Relaxed structures from a DFT study of the etch step NF3(g) → F (on 1 Ge) + NF2 (on 1 Ge) (NF3 breaking its N-F bond) on bare Ge(100), with buckled dimers (p(2×2))

They can include metastable forms and reference structures, such as a clean host or a free molecule. Learned potentials proposed many of the starting structures, and made any amorphous part.

A slab (F3Ge56H16N), relaxed in r2SCAN+rVV10 with the first 32 atoms held:
76
Lattice="11.3135 0 0 0 11.3135 0 0 0 27.5" pbc="T T F"
H 3.683 0.842 6.007
H 9.322 0.855 6
H 4.815 1.974 6.007
H 10.459 1.992 6
H 0.855 3.665 6
H 6.498 3.683 6.007
H 1.992 4.802 6
H 7.63 4.815 6.007
H 3.665 6.511 6
H 9.34 6.498 6.007
H 4.802 7.649 6
H 10.472 7.63 6.007
H 0.842 9.34 6.007
H 6.511 9.322 6
H 1.974 10.472 6.007
H 7.649 10.459 6
Ge 2.828 0 6.938
Ge 8.485 0 6.938
Ge 0 2.828 6.938
Ge 5.657 2.828 6.938
Ge 2.828 5.657 6.938
Ge 8.485 5.657 6.938
Ge 0 8.485 6.938
Ge 5.657 8.485 6.938
Ge 1.414 1.414 8.352
Ge 7.071 1.414 8.352
Ge 4.243 4.243 8.352
Ge 9.899 4.243 8.352
Ge 1.414 7.071 8.352
Ge 7.071 7.071 8.352
Ge 4.243 9.899 8.352
Ge 9.899 9.899 8.352
Ge 11.306 0.01 9.758
Ge 8.53 2.783 9.76
Ge 2.784 2.873 9.759
Ge 0.008 5.649 9.76
Ge 5.647 5.664 9.759
Ge 2.873 8.44 9.76
Ge 8.44 8.53 9.759
Ge 5.664 11.306 9.762
Ge 4.218 1.437 11.083
Ge 7.09 4.219 11.077
Ge 9.876 7.095 11.079
Ge 1.436 9.879 11.077
Ge 9.923 1.392 11.262
Ge 1.393 4.264 11.262
Ge 4.265 7.048 11.262
Ge 7.05 9.92 11.262
Ge 5.657 2.827 12.47
Ge 8.483 5.651 12.458
Ge 0.007 8.485 12.461
Ge 2.827 11.312 12.469
Ge 0.004 2.827 12.72
Ge 2.83 5.654 12.72
Ge 5.662 8.48 12.72
Ge 8.492 11.308 12.72
Ge 9.739 4.214 14.037
Ge 1.447 7.233 14.041
Ge 1.567 1.444 14.065
Ge 7.111 1.564 14.058
Ge 4.214 4.09 14.064
Ge 7.232 7.099 14.056
Ge 9.874 9.74 14.058
Ge 4.093 9.864 14.056
Ge 4.973 0.688 14.841
Ge 6.356 4.961 14.843
Ge 0.698 10.615 14.843
Ge 10.63 6.344 14.862
Ge 3.281 2.377 15.668
Ge 8.053 3.272 15.665
Ge 8.923 8.049 15.683
Ge 2.388 8.923 15.666
F 0.998 4.522 17.147
N 0.082 5.547 17.195
F 10.424 5.047 18.024
F 0.709 6.476 17.985

A slab (F3Ge56H16N), relaxed in r2SCAN+rVV10 with the first 32 atoms held:
76
Lattice="11.3135 0 0 0 11.3135 0 0 0 27.5" pbc="T T F"
H 3.683 0.842 6.007
H 9.322 0.855 6
H 4.815 1.974 6.007
H 10.459 1.992 6
H 0.855 3.665 6
H 6.498 3.683 6.007
H 1.992 4.802 6
H 7.63 4.815 6.007
H 3.665 6.511 6
H 9.34 6.498 6.007
H 4.802 7.649 6
H 10.472 7.63 6.007
H 0.842 9.34 6.007
H 6.511 9.322 6
H 1.974 10.472 6.007
H 7.649 10.459 6
Ge 2.828 0 6.938
Ge 8.485 0 6.938
Ge 0 2.828 6.938
Ge 5.657 2.828 6.938
Ge 2.828 5.657 6.938
Ge 8.485 5.657 6.938
Ge 0 8.485 6.938
Ge 5.657 8.485 6.938
Ge 1.414 1.414 8.352
Ge 7.071 1.414 8.352
Ge 4.243 4.243 8.352
Ge 9.899 4.243 8.352
Ge 1.414 7.071 8.352
Ge 7.071 7.071 8.352
Ge 4.243 9.899 8.352
Ge 9.899 9.899 8.352
Ge 11.306 0.007 9.761
Ge 8.531 2.782 9.76
Ge 2.781 2.875 9.758
Ge 0.006 5.649 9.759
Ge 5.65 5.664 9.761
Ge 2.875 8.438 9.758
Ge 8.438 8.533 9.758
Ge 5.665 11.307 9.759
Ge 4.22 1.44 11.076
Ge 7.096 4.218 11.082
Ge 9.874 7.095 11.076
Ge 1.439 9.873 11.079
Ge 9.921 1.392 11.263
Ge 1.389 4.264 11.262
Ge 4.265 7.048 11.263
Ge 7.049 9.925 11.262
Ge 2.829 0.005 12.46
Ge 5.654 2.829 12.469
Ge 8.484 5.66 12.467
Ge 11.309 8.485 12.463
Ge 8.485 0.002 12.722
Ge 11.311 2.829 12.722
Ge 2.823 5.657 12.718
Ge 5.656 8.49 12.717
Ge 1.567 1.442 14.052
Ge 7.1 1.567 14.062
Ge 4.201 4.09 14.058
Ge 9.747 4.215 14.061
Ge 7.222 7.111 14.057
Ge 1.444 7.225 14.055
Ge 9.868 9.745 14.054
Ge 4.089 9.871 14.053
Ge 4.959 0.697 14.841
Ge 6.337 4.975 14.831
Ge 10.618 6.356 14.843
Ge 0.702 10.61 14.83
Ge 3.263 2.384 15.674
Ge 8.025 3.29 15.659
Ge 8.926 8.05 15.675
Ge 2.392 8.923 15.669
N 10.236 1.005 17.215
F 11.232 0.063 17.53
F 9.118 0.392 17.725
F 10.487 1.979 18.146

A slab (F3Ge56H16N), relaxed in r2SCAN+rVV10 with the first 32 atoms held:
76
Lattice="11.3135 0 0 0 11.3135 0 0 0 27.5" pbc="T T F"
H 3.683 0.842 6.007
H 9.322 0.855 6
H 4.815 1.974 6.007
H 10.459 1.992 6
H 0.855 3.665 6
H 6.498 3.683 6.007
H 1.992 4.802 6
H 7.63 4.815 6.007
H 3.665 6.511 6
H 9.34 6.498 6.007
H 4.802 7.649 6
H 10.472 7.63 6.007
H 0.842 9.34 6.007
H 6.511 9.322 6
H 1.974 10.472 6.007
H 7.649 10.459 6
Ge 2.828 0 6.938
Ge 8.485 0 6.938
Ge 0 2.828 6.938
Ge 5.657 2.828 6.938
Ge 2.828 5.657 6.938
Ge 8.485 5.657 6.938
Ge 0 8.485 6.938
Ge 5.657 8.485 6.938
Ge 1.414 1.414 8.352
Ge 7.071 1.414 8.352
Ge 4.243 4.243 8.352
Ge 9.899 4.243 8.352
Ge 1.414 7.071 8.352
Ge 7.071 7.071 8.352
Ge 4.243 9.899 8.352
Ge 9.899 9.899 8.352
Ge 11.306 0.006 9.759
Ge 8.532 2.78 9.759
Ge 2.782 2.875 9.758
Ge 0.007 5.65 9.762
Ge 5.65 5.665 9.759
Ge 2.876 8.438 9.759
Ge 8.44 8.531 9.76
Ge 5.665 11.306 9.761
Ge 4.218 1.44 11.076
Ge 7.096 4.219 11.075
Ge 9.875 7.096 11.082
Ge 1.436 9.872 11.077
Ge 9.922 1.387 11.262
Ge 1.392 4.265 11.262
Ge 4.269 7.049 11.262
Ge 7.05 9.921 11.264
Ge 5.661 2.829 12.46
Ge 8.486 5.653 12.465
Ge 0.002 8.484 12.473
Ge 2.828 11.31 12.459
Ge 0.001 2.823 12.716
Ge 2.834 5.656 12.717
Ge 5.661 8.485 12.723
Ge 8.486 11.31 12.725
Ge 4.091 9.875 14.048
Ge 1.566 1.44 14.052
Ge 7.102 1.572 14.051
Ge 4.21 4.086 14.054
Ge 9.751 4.205 14.052
Ge 7.225 7.095 14.06
Ge 1.461 7.223 14.06
Ge 9.867 9.742 14.07
Ge 4.96 0.704 14.834
Ge 6.35 4.955 14.839
Ge 10.637 6.339 14.826
Ge 0.696 10.616 14.845
Ge 3.263 2.389 15.669
Ge 8.045 3.266 15.668
Ge 8.946 8.012 15.666
Ge 2.4 8.931 15.671
F 6.194 9.769 17.08
F 7.885 11.081 17.175
F 5.951 0.467 17.78
N 6.797 10.686 17.921

A slab (F3Ge56H18N), relaxed in r2SCAN+rVV10 with the first 32 atoms held:
78
Lattice="11.3135 0 0 0 11.3135 0 0 0 27.5" pbc="T T F"
H 3.683 0.842 6.007
H 9.322 0.855 6
H 4.815 1.974 6.007
H 10.459 1.992 6
H 0.855 3.665 6
H 6.498 3.683 6.007
H 1.992 4.802 6
H 7.63 4.815 6.007
H 3.665 6.511 6
H 9.34 6.498 6.007
H 4.802 7.648 6
H 10.472 7.63 6.007
H 0.842 9.34 6.007
H 6.511 9.322 6
H 1.974 10.472 6.007
H 7.648 10.459 6
Ge 2.828 0 6.938
Ge 8.485 0 6.938
Ge 0 2.828 6.938
Ge 5.657 2.828 6.938
Ge 2.828 5.657 6.938
Ge 8.485 5.657 6.938
Ge 0 8.485 6.938
Ge 5.657 8.485 6.938
Ge 1.414 1.414 8.352
Ge 7.071 1.414 8.352
Ge 4.243 4.243 8.352
Ge 9.899 4.243 8.352
Ge 1.414 7.071 8.352
Ge 7.071 7.071 8.352
Ge 4.243 9.899 8.352
Ge 9.899 9.899 8.352
Ge 11.301 0.014 9.753
Ge 8.517 2.796 9.755
Ge 2.795 2.862 9.764
Ge 0.015 5.642 9.765
Ge 5.643 5.67 9.753
Ge 2.861 8.454 9.754
Ge 8.452 8.518 9.762
Ge 5.667 11.303 9.765
Ge 4.227 1.431 11.101
Ge 7.078 4.231 11.078
Ge 9.886 7.085 11.093
Ge 1.426 9.892 11.078
Ge 9.916 1.403 11.242
Ge 4.254 7.055 11.242
Ge 1.406 4.251 11.268
Ge 7.061 9.909 11.262
Ge 5.7 2.805 12.467
Ge 8.513 5.61 12.455
Ge 0.048 8.458 12.455
Ge 2.852 11.271 12.467
Ge 8.474 0.031 12.704
Ge 11.287 2.835 12.716
Ge 2.822 5.684 12.716
Ge 5.626 8.496 12.705
Ge 1.497 1.368 14.012
Ge 4.288 4.16 14.013
Ge 7.132 7.008 13.993
Ge 9.961 9.837 13.992
Ge 7.094 1.569 14.072
Ge 9.758 4.242 14.067
Ge 1.415 7.213 14.067
Ge 4.087 9.876 14.073
Ge 6.437 4.869 14.918
Ge 0.787 10.531 14.917
Ge 9.115 7.855 15.142
Ge 5.176 0.481 15.163
Ge 10.878 6.092 15.219
Ge 3.403 2.253 15.266
Ge 8.14 3.194 15.705
Ge 2.464 8.83 15.705
H 3.016 2.64 16.699
H 11.155 5.815 16.704
F 5.55 0.108 16.838
N 8.569 8.405 16.963
F 8.255 7.16 17.575
F 9.814 8.724 17.57

A slab (F3Ge56H16N), relaxed in r2SCAN+rVV10 with the first 32 atoms held:
76
Lattice="11.3135 0 0 0 11.3135 0 0 0 27.5" pbc="T T F"
H 3.683 0.842 6.007
H 9.322 0.855 6
H 4.815 1.974 6.007
H 10.459 1.992 6
H 0.855 3.665 6
H 6.498 3.683 6.007
H 1.992 4.802 6
H 7.63 4.815 6.007
H 3.665 6.511 6
H 9.34 6.498 6.007
H 4.802 7.648 6
H 10.472 7.63 6.007
H 0.842 9.34 6.007
H 6.511 9.322 6
H 1.974 10.472 6.007
H 7.648 10.459 6
Ge 2.828 0 6.938
Ge 8.485 0 6.938
Ge 0 2.828 6.938
Ge 5.657 2.828 6.938
Ge 2.828 5.657 6.938
Ge 8.485 5.657 6.938
Ge 0 8.485 6.938
Ge 5.657 8.485 6.938
Ge 1.414 1.414 8.352
Ge 7.071 1.414 8.352
Ge 4.243 4.243 8.352
Ge 9.899 4.243 8.352
Ge 1.414 7.071 8.352
Ge 7.071 7.071 8.352
Ge 4.243 9.899 8.352
Ge 9.899 9.899 8.352
Ge 11.302 0.012 9.753
Ge 8.515 2.798 9.756
Ge 2.793 2.864 9.764
Ge 0.015 5.642 9.764
Ge 5.645 5.668 9.753
Ge 2.859 8.455 9.756
Ge 8.452 8.518 9.762
Ge 5.668 11.303 9.764
Ge 4.226 1.431 11.097
Ge 7.077 4.231 11.088
Ge 9.888 7.084 11.093
Ge 1.426 9.893 11.088
Ge 9.916 1.402 11.237
Ge 4.255 7.054 11.237
Ge 1.404 4.252 11.268
Ge 7.06 9.909 11.26
Ge 5.698 2.79 12.475
Ge 8.513 5.625 12.465
Ge 0.032 8.459 12.466
Ge 2.867 11.273 12.474
Ge 8.479 0.029 12.698
Ge 11.286 2.833 12.712
Ge 2.823 5.684 12.712
Ge 5.627 8.491 12.698
Ge 1.497 1.383 14.017
Ge 4.27 4.158 14.019
Ge 7.125 7.017 14.001
Ge 9.95 9.843 14.003
Ge 7.105 1.561 14.07
Ge 9.76 4.232 14.068
Ge 1.425 7.21 14.068
Ge 4.095 9.865 14.07
Ge 6.427 4.87 14.9
Ge 0.783 10.54 14.901
Ge 9.12 7.848 15.143
Ge 5.199 0.458 15.157
Ge 10.892 6.078 15.24
Ge 3.407 2.247 15.29
Ge 8.13 3.196 15.697
Ge 2.459 8.841 15.697
F 5.586 0.072 16.824
N 8.566 8.406 16.958
F 8.249 7.164 17.574
F 9.81 8.727 17.569
